Relaxed structures: Pnma Sb2S3(100) on P-4m2 AlInP2(100) [zincblende (110)]

3 cells of Sb2S3(100) on 6 of AlInP2(100), with [01-1] along [010]; the film is strained by +4.7% and +0.9% in the plane and −2.0% along its normal. The learned potential PET-MAD placed the film on the substrate, for up to three pairs of terminations. DFT then relaxed up to 6 Å on each side of the interface, with the rest of the substrate held and the rest of the film rigid, and the same atoms of each slab alone.

The interface (30 Al, 30 In, 60 P, 72 S and 48 Sb atoms), relaxed in r2SCAN+rVV10:
240
Lattice="-11.9988 0 0 -3.9996 -11.3759 0 0 0 56" pbc="T T F"
P -14.004 -7.439 7.206
P -10.004 -7.439 7.206
P -6.004 -7.439 7.206
P -10.004 -1.75 7.206
P -6.004 -1.75 7.206
P -2.005 -1.75 7.206
In -12.005 -6.11 7.788
In -8.005 -6.11 7.788
In -4.005 -6.11 7.788
In -12.005 -0.422 7.788
In -8.005 -0.422 7.788
In -4.005 -0.422 7.788
P -11.999 -9.848 9.344
P -8 -9.848 9.344
P -4 -9.848 9.344
Al -13.998 -8.556 9.294
Al -9.998 -8.556 9.294
Al -5.999 -8.556 9.294
P -11.999 -4.16 9.344
P -8 -4.16 9.344
P -4 -4.16 9.344
Al -9.998 -2.868 9.294
Al -5.999 -2.868 9.294
Al -1.999 -2.868 9.294
P -13.997 -7.271 11.337
P -9.998 -7.271 11.337
P -5.998 -7.271 11.337
P -9.998 -1.583 11.337
P -5.998 -1.583 11.337
P -1.999 -1.583 11.337
In -11.996 -5.705 11.384
In -7.997 -5.705 11.384
In -3.997 -5.705 11.384
In -11.997 -0.018 11.384
In -7.997 -0.018 11.384
In -3.997 -0.018 11.384
P -11.999 -9.826 13.352
P -7.999 -9.826 13.352
P -4 -9.826 13.352
Al -13.999 -8.532 13.352
Al -9.999 -8.532 13.352
Al -5.999 -8.532 13.352
P -11.999 -4.138 13.352
P -7.999 -4.138 13.352
P -4 -4.138 13.352
Al -9.999 -2.844 13.352
Al -5.999 -2.844 13.352
Al -2 -2.844 13.352
P -13.999 -7.238 15.352
P -9.999 -7.238 15.352
P -5.999 -7.238 15.352
In -11.999 -5.688 15.352
In -7.999 -5.688 15.352
In -4 -5.688 15.352
P -9.999 -1.55 15.352
P -5.999 -1.55 15.352
P -2 -1.55 15.352
In -7.999 0 15.352
In -4 0 15.352
In 0 0 15.352
P -11.999 -9.826 17.352
P -7.999 -9.826 17.352
P -4 -9.826 17.352
Al -13.999 -8.532 17.352
Al -9.999 -8.532 17.352
Al -5.999 -8.532 17.352
P -11.999 -4.138 17.352
P -7.999 -4.138 17.352
P -4 -4.138 17.352
Al -9.999 -2.844 17.352
Al -5.999 -2.844 17.352
Al -2 -2.844 17.352
P -13.999 -7.238 19.351
P -9.999 -7.238 19.351
P -5.999 -7.238 19.351
In -11.999 -5.688 19.351
In -7.999 -5.688 19.351
In -4 -5.688 19.351
P -9.999 -1.55 19.351
P -5.999 -1.55 19.351
P -2 -1.55 19.351
In -7.999 0 19.351
In -4 0 19.351
In 0 0 19.351
P -4.034 -9.841 21.34
Al -14.01 -8.581 21.292
Al -9.974 -8.551 21.317
Al -6.036 -8.548 21.335
Al -9.998 -2.845 21.33
Al -6.004 -2.836 21.33
P -8.002 -9.896 21.421
P -11.985 -9.839 21.363
P -12.001 -4.143 21.395
P -7.996 -4.137 21.379
P -4.001 -4.125 21.357
Al -1.996 -2.824 21.396
P -13.99 -7.283 23.244
In -4.006 -5.814 23.24
P -9.983 -7.173 23.267
P -6.061 -7.237 23.33
P -10.024 -1.469 23.257
P -5.98 -1.489 23.319
In -12.015 -11.329 23.429
In -4.045 -11.314 23.415
In -12.046 -5.721 23.406
In -8 -5.622 23.454
P -1.993 -1.597 23.483
In -7.932 -11.327 23.584
Al -9.909 -8.857 24.866
Al -6.172 -3.15 24.912
Al -10.082 -2.888 25.091
Al -5.956 -8.69 25.211
Al -14.074 -8.601 25.211
P -4.071 -4.214 25.265
P -3.991 -9.913 25.442
P -11.944 -9.806 25.473
P -11.957 -4.286 25.498
Al -1.942 -2.962 25.471
P -8.106 -4.172 25.601
P -7.999 -9.859 25.675
S -13.948 -6.832 26.788
S -5.835 -7.295 27.169
S -10.735 -1.956 27.17
Sb -3.927 -5.562 27.412
S -2.693 -2.429 27.591
Sb -10.315 -4.394 27.902
S -13.98 -9.916 27.98
Sb -8.711 -0.641 28.07
S -5.75 -10.636 28.169
Sb -12.009 -8.445 28.228
Sb -4.536 -8.695 28.961
S -10.666 -10.442 29.22
S -9.238 -7.036 29.203
S -7.962 -3.366 29.273
Sb -1.336 -1.359 29.355
Sb -8.192 -9.287 29.953
Sb -5.224 -2.176 29.997
Sb -6.75 -5.585 30.085
S -11.397 -4.277 30.137
S -9.742 -0.566 30.342
S -12.638 -7.868 30.567
S -6.033 -8.233 30.944
S -4.659 -4.377 30.943
S -3.265 -0.96 30.958
Sb -10.356 -6.297 31.336
Sb -11.627 -10.03 31.516
Sb -8.813 -2.557 31.49
S -6.54 -1.476 31.979
S -9.294 -9.089 32.135
S -7.962 -5.439 32.161
S -3.363 -9.264 33.056
S -2.03 -5.472 33.056
S -0.696 -1.68 33.056
Sb -5.628 -10.528 33.67
Sb -4.294 -6.736 33.67
Sb -2.961 -2.944 33.67
S -12.085 -8.308 33.983
S -10.751 -4.516 33.983
S -9.418 -0.724 33.983
S -6.637 -8.121 34.722
S -5.304 -4.329 34.722
S -3.971 -0.537 34.722
Sb -13.904 -9.804 35.029
Sb -12.571 -6.012 35.029
Sb -11.238 -2.22 35.029
Sb -9.492 -9.204 35.632
Sb -8.158 -5.412 35.632
Sb -6.825 -1.62 35.632
S -4.748 -10.888 35.938
S -3.414 -7.096 35.938
S -2.081 -3.304 35.938
S -11.3 -10.698 36.688
S -9.966 -6.906 36.688
S -8.633 -3.115 36.688
Sb -5.765 -8.485 36.993
Sb -4.432 -4.693 36.993
Sb -3.099 -0.901 36.993
S -8.025 -9.745 37.604
S -6.692 -5.954 37.604
S -5.359 -2.162 37.604
S -14.027 -9.739 38.662
S -12.694 -5.947 38.662
S -11.361 -2.155 38.662
Sb -11.766 -8.477 39.283
Sb -10.433 -4.685 39.283
Sb -9.1 -0.893 39.283
S -5.311 -10.699 39.587
S -3.978 -6.907 39.587
S -2.645 -3.115 39.587
S -10.76 -10.89 40.336
S -9.427 -7.098 40.336
S -8.094 -3.307 40.336
Sb -3.492 -9.202 40.631
Sb -2.159 -5.41 40.631
Sb -0.825 -1.618 40.631
Sb -7.901 -9.801 41.241
Sb -6.567 -6.009 41.241
Sb -5.234 -2.217 41.241
S -12.651 -8.117 41.548
S -11.318 -4.325 41.548
S -9.985 -0.533 41.548
S -6.09 -8.31 42.29
S -4.757 -4.518 42.29
S -3.424 -0.726 42.29
Sb -11.648 -10.548 42.601
Sb -10.315 -6.756 42.601
Sb -8.982 -2.964 42.601
S -9.373 -9.263 43.205
S -8.04 -5.471 43.205
S -6.707 -1.679 43.205
S -3.3 -9.279 44.257
S -1.967 -5.487 44.257
S -0.634 -1.695 44.257
Sb -5.583 -10.536 44.886
Sb -4.249 -6.744 44.886
Sb -2.916 -2.952 44.886
S -12.055 -8.307 45.27
S -10.722 -4.515 45.27
S -9.389 -0.723 45.27
S -6.57 -8.136 45.89
S -5.237 -4.344 45.89
S -3.904 -0.552 45.89
Sb -13.922 -9.783 46.276
Sb -12.589 -5.991 46.276
Sb -11.256 -2.199 46.276
Sb -9.63 -9.173 46.896
Sb -8.297 -5.381 46.896
Sb -6.963 -1.589 46.896
S -4.676 -10.918 47.129
S -3.343 -7.127 47.129
S -2.01 -3.334 47.129
S -11.308 -10.718 48.034
S -9.975 -6.926 48.034
S -8.641 -3.134 48.034
Sb -5.792 -8.421 48.168
Sb -4.459 -4.63 48.168
Sb -3.126 -0.838 48.168
S -7.988 -9.766 48.799
S -6.655 -5.974 48.799
S -5.322 -2.182 48.799

The strained slab of Pnma Sb2S3(100) alone (72 S and 48 Sb atoms), relaxed in r2SCAN+rVV10:
120
Lattice="-11.9988 0 0 -3.9996 -11.3759 0 0 0 34.56" pbc="T T F"
S -14.005 -9.799 6.617
S -12.672 -6.024 6.622
S -11.331 -2.216 6.619
Sb -11.815 -8.442 7.243
Sb -9.139 -0.872 7.25
Sb -10.463 -4.673 7.256
S -5.326 -10.76 7.385
S -4.002 -6.965 7.385
S -2.649 -3.181 7.38
S -10.684 -10.977 8.297
S -9.368 -7.166 8.287
S -8.037 -3.374 8.286
Sb -3.648 -9.217 8.518
Sb -2.329 -5.421 8.529
Sb -0.97 -1.635 8.516
Sb -7.944 -9.825 9.139
Sb -6.594 -6.034 9.136
Sb -5.284 -2.223 9.141
S -12.585 -8.184 9.529
S -11.258 -4.382 9.525
S -9.918 -0.581 9.527
S -4.736 -4.561 10.145
S -6.076 -8.342 10.153
S -3.413 -0.76 10.152
Sb -11.615 -10.596 10.528
Sb -10.275 -6.809 10.534
Sb -8.944 -3.022 10.535
S -9.319 -9.311 11.154
S -7.984 -5.523 11.154
S -6.658 -1.75 11.16
S -3.379 -9.295 12.201
S -2.046 -5.503 12.201
S -0.713 -1.711 12.201
Sb -5.644 -10.559 12.814
Sb -4.311 -6.767 12.814
Sb -2.977 -2.975 12.814
S -12.101 -8.339 13.128
S -10.768 -4.547 13.128
S -9.434 -0.755 13.128
S -6.654 -8.152 13.866
S -5.32 -4.36 13.866
S -3.987 -0.568 13.866
Sb -13.92 -9.835 14.173
Sb -12.587 -6.043 14.173
Sb -11.254 -2.251 14.173
Sb -9.508 -9.235 14.776
Sb -8.175 -5.443 14.776
Sb -6.841 -1.651 14.776
S -4.764 -10.919 15.082
S -3.431 -7.127 15.082
S -2.098 -3.335 15.082
S -11.316 -10.729 15.832
S -9.983 -6.937 15.832
S -8.649 -3.145 15.832
Sb -5.781 -8.515 16.137
Sb -4.448 -4.723 16.137
Sb -3.115 -0.931 16.137
S -8.042 -9.776 16.748
S -6.708 -5.984 16.748
S -5.375 -2.192 16.748
S -14.043 -9.77 17.807
S -12.71 -5.978 17.807
S -11.377 -2.186 17.807
Sb -11.782 -8.508 18.427
Sb -10.449 -4.715 18.427
Sb -9.116 -0.923 18.427
S -5.327 -10.73 18.731
S -3.994 -6.938 18.731
S -2.661 -3.146 18.731
S -10.776 -10.921 19.48
S -9.443 -7.129 19.48
S -8.11 -3.337 19.48
Sb -3.508 -9.233 19.775
Sb -2.175 -5.441 19.775
Sb -0.842 -1.649 19.775
Sb -7.917 -9.831 20.386
Sb -6.583 -6.039 20.386
Sb -5.25 -2.247 20.386
S -12.668 -8.148 20.692
S -11.334 -4.356 20.692
S -10.001 -0.564 20.692
S -6.106 -8.341 21.434
S -4.773 -4.549 21.434
S -3.44 -0.757 21.434
Sb -11.665 -10.579 21.745
Sb -10.331 -6.787 21.745
Sb -8.998 -2.995 21.745
S -9.389 -9.294 22.349
S -8.056 -5.502 22.349
S -6.723 -1.71 22.349
S -3.317 -9.31 23.401
S -1.983 -5.518 23.401
S -0.65 -1.726 23.401
Sb -5.599 -10.567 24.03
Sb -4.266 -6.775 24.03
Sb -2.932 -2.983 24.03
S -12.071 -8.338 24.414
S -10.738 -4.546 24.414
S -9.405 -0.754 24.414
S -6.586 -8.167 25.034
S -5.253 -4.375 25.034
S -3.92 -0.583 25.034
Sb -13.938 -9.814 25.42
Sb -12.605 -6.022 25.42
Sb -11.272 -2.23 25.42
Sb -9.646 -9.204 26.041
Sb -8.313 -5.412 26.041
Sb -6.98 -1.62 26.041
S -4.692 -10.949 26.273
S -3.359 -7.157 26.273
S -2.026 -3.365 26.273
S -11.324 -10.749 27.178
S -9.991 -6.957 27.178
S -8.658 -3.165 27.178
Sb -5.808 -8.452 27.312
Sb -4.475 -4.66 27.312
Sb -3.142 -0.868 27.312
S -8.004 -9.797 27.943
S -6.671 -6.005 27.943
S -5.338 -2.213 27.943

The interface (30 Al, 30 In, 60 P, 72 S and 48 Sb atoms), relaxed in r2SCAN+rVV10:
240
Lattice="-11.9988 0 0 -3.9996 -11.3759 0 0 0 56" pbc="T T F"
P -12.002 -9.929 7.181
P -8.002 -9.929 7.181
P -4.002 -9.929 7.181
P -12.002 -4.241 7.181
P -8.002 -4.241 7.181
P -4.002 -4.241 7.181
Al -14.001 -8.902 7.855
Al -10.001 -8.902 7.855
Al -6.002 -8.902 7.855
Al -10.001 -3.214 7.855
Al -6.002 -3.214 7.855
Al -2.002 -3.214 7.855
In -11.997 -11.355 9.306
In -7.998 -11.355 9.306
In -3.998 -11.355 9.306
In -11.997 -5.667 9.306
In -7.998 -5.667 9.306
In -3.998 -5.667 9.306
P -13.998 -7.213 9.473
P -9.999 -7.213 9.473
P -5.999 -7.213 9.473
P -9.999 -1.525 9.473
P -5.999 -1.525 9.473
P -2 -1.525 9.473
P -11.998 -9.85 11.393
P -7.998 -9.85 11.393
P -3.999 -9.85 11.393
P -11.998 -4.162 11.393
P -7.998 -4.162 11.393
P -3.999 -4.162 11.393
Al -13.997 -8.547 11.45
Al -9.998 -8.547 11.45
Al -5.998 -8.547 11.45
Al -9.998 -2.859 11.45
Al -5.998 -2.859 11.45
Al -1.999 -2.859 11.45
P -13.999 -7.238 13.422
P -9.999 -7.238 13.422
P -5.999 -7.238 13.422
In -11.999 -5.688 13.422
In -7.999 -5.688 13.422
In -4 -5.688 13.422
P -9.999 -1.55 13.422
P -5.999 -1.55 13.422
P -2 -1.55 13.422
In -7.999 0 13.422
In -4 0 13.422
In 0 0 13.422
P -11.999 -9.826 15.422
P -7.999 -9.826 15.422
P -4 -9.826 15.422
Al -13.999 -8.532 15.422
Al -9.999 -8.532 15.422
Al -5.999 -8.532 15.422
P -11.999 -4.138 15.422
P -7.999 -4.138 15.422
P -4 -4.138 15.422
Al -9.999 -2.844 15.422
Al -5.999 -2.844 15.422
Al -2 -2.844 15.422
P -13.999 -7.238 17.422
P -9.999 -7.238 17.422
P -5.999 -7.238 17.422
In -11.999 -5.688 17.422
In -7.999 -5.688 17.422
In -4 -5.688 17.422
P -9.999 -1.55 17.422
P -5.999 -1.55 17.422
P -2 -1.55 17.422
In -7.999 0 17.422
In -4 0 17.422
In 0 0 17.422
P -11.999 -9.826 19.422
P -7.999 -9.826 19.422
P -4 -9.826 19.422
Al -13.999 -8.532 19.422
Al -9.999 -8.532 19.422
Al -5.999 -8.532 19.422
P -11.999 -4.138 19.422
P -7.999 -4.138 19.422
P -4 -4.138 19.422
Al -9.999 -2.844 19.422
Al -5.999 -2.844 19.422
Al -2 -2.844 19.422
In -12.024 -11.338 21.441
P -13.995 -7.264 21.439
P -9.979 -7.279 21.433
P -6.028 -7.263 21.432
In -11.97 -5.734 21.382
In -4.014 -5.749 21.366
P -10.002 -1.551 21.429
P -6.021 -1.517 21.399
P -1.993 -1.495 21.354
In -15.974 -11.347 21.451
In -8.018 -11.339 21.467
In -8.016 -5.672 21.459
Al -1.968 -2.938 23.213
P -4.027 -4.074 23.257
Al -5.993 -8.57 23.429
P -11.961 -4.164 23.388
Al -6.025 -2.767 23.426
P -4.003 -9.857 23.513
P -12.03 -9.791 23.496
P -8.01 -9.817 23.543
Al -14.05 -8.503 23.496
Al -10.006 -8.49 23.506
P -8.007 -4.12 23.472
Al -9.991 -2.794 23.479
In -12.011 -6.045 25.027
In -8.023 -0.392 25.047
P -1.949 -1.654 25.121
In -3.906 -5.63 25.164
P -6.024 -7.013 25.256
In -4.039 -0.264 25.301
In -8.216 -5.705 25.445
In -11.887 -0.163 25.438
P -6.019 -1.74 25.531
P -10.048 -7.396 25.581
P -14.081 -7.297 25.574
P -9.99 -1.783 25.602
S -5.818 -8.032 27.104
S -4.124 -3.929 27.284
Sb -2.026 -2.521 27.587
S -2.969 -0.161 27.822
S -7.953 -5.158 27.913
Sb -4.629 -10.451 28.013
S -9.241 -8.991 28.313
Sb -3.159 -6.721 28.493
S -6.1 -1.104 28.797
Sb -7.546 -7.254 29.056
S -13.036 -5.426 29.292
S -11.766 -1.137 29.269
S -14.262 -8.921 29.425
Sb -5.224 -3.33 29.569
Sb -8.813 -10.776 30.003
Sb -10.208 -4.055 30.128
Sb -11.699 -7.731 30.246
Sb -8.871 -0.409 30.234
S -3.095 -2.553 30.396
S -4.351 -6.301 30.606
S -5.546 -9.753 30.9
S -9.537 -6.315 30.994
S -8.385 -2.692 31.201
S -11.083 -10.274 31.329
Sb -1.847 -4.81 31.62
Sb -0.625 -0.58 31.566
Sb -3.467 -8.52 31.655
S -11.675 -3.604 32.066
S -14.294 -11.127 32.213
S -12.833 -7.224 32.325
S -8.321 -11.266 33.342
S -6.988 -7.474 33.342
S -5.655 -3.682 33.342
Sb -9.253 -8.738 33.955
Sb -7.92 -4.946 33.955
Sb -6.586 -1.154 33.955
S -5.044 -10.31 34.269
S -3.711 -6.518 34.269
S -2.378 -2.726 34.269
S -11.596 -10.123 35.008
S -10.263 -6.331 35.008
S -8.93 -2.539 35.008
Sb -5.53 -8.014 35.314
Sb -4.197 -4.222 35.314
Sb -2.864 -0.43 35.314
Sb -14.45 -11.206 35.917
Sb -13.117 -7.414 35.917
Sb -11.784 -3.622 35.917
S -8.373 -9.098 36.224
S -7.04 -5.306 36.224
S -5.707 -1.514 36.224
S -14.925 -8.909 36.973
S -13.592 -5.117 36.973
S -12.259 -1.325 36.973
Sb -10.724 -10.486 37.278
Sb -9.39 -6.695 37.278
Sb -8.057 -2.903 37.278
S -11.651 -7.955 37.889
S -10.318 -4.163 37.889
S -8.984 -0.372 37.889
S -5.653 -7.949 38.948
S -4.32 -4.157 38.948
S -2.987 -0.365 38.948
Sb -4.726 -10.479 39.568
Sb -3.393 -6.687 39.568
Sb -2.059 -2.895 39.568
S -8.937 -8.909 39.872
S -7.603 -5.117 39.872
S -6.27 -1.325 39.872
S -14.385 -9.1 40.621
S -13.052 -5.308 40.621
S -11.719 -1.516 40.621
Sb -8.45 -11.204 40.916
Sb -7.117 -7.412 40.916
Sb -5.784 -3.62 40.916
Sb -11.526 -8.011 41.527
Sb -10.193 -4.219 41.527
Sb -8.859 -0.427 41.527
S -5.611 -10.119 41.833
S -4.278 -6.327 41.833
S -2.945 -2.535 41.833
S -11.049 -10.312 42.575
S -9.715 -6.52 42.575
S -8.382 -2.728 42.575
Sb -3.275 -8.758 42.886
Sb -1.942 -4.966 42.886
Sb -0.608 -1.174 42.886
S -14.332 -11.265 43.49
S -12.998 -7.473 43.49
S -11.665 -3.681 43.49
S -8.259 -11.281 44.542
S -6.926 -7.489 44.542
S -5.593 -3.697 44.542
Sb -9.208 -8.746 45.171
Sb -7.875 -4.954 45.171
Sb -6.541 -1.162 45.171
S -5.015 -10.309 45.555
S -3.682 -6.517 45.555
S -2.348 -2.725 45.555
S -11.528 -10.138 46.175
S -10.195 -6.346 46.175
S -8.862 -2.554 46.175
Sb -5.549 -7.993 46.561
Sb -4.215 -4.201 46.561
Sb -2.882 -0.409 46.561
Sb -14.588 -11.175 47.182
Sb -13.255 -7.383 47.182
Sb -11.922 -3.591 47.182
S -8.302 -9.129 47.415
S -6.968 -5.337 47.415
S -5.635 -1.544 47.415
S -14.933 -8.928 48.319
S -13.6 -5.136 48.319
S -12.267 -1.345 48.319
Sb -10.751 -10.423 48.453
Sb -9.417 -6.631 48.453
Sb -8.084 -2.84 48.453
S -11.614 -7.976 49.084
S -10.28 -4.184 49.084
S -8.947 -0.392 49.084
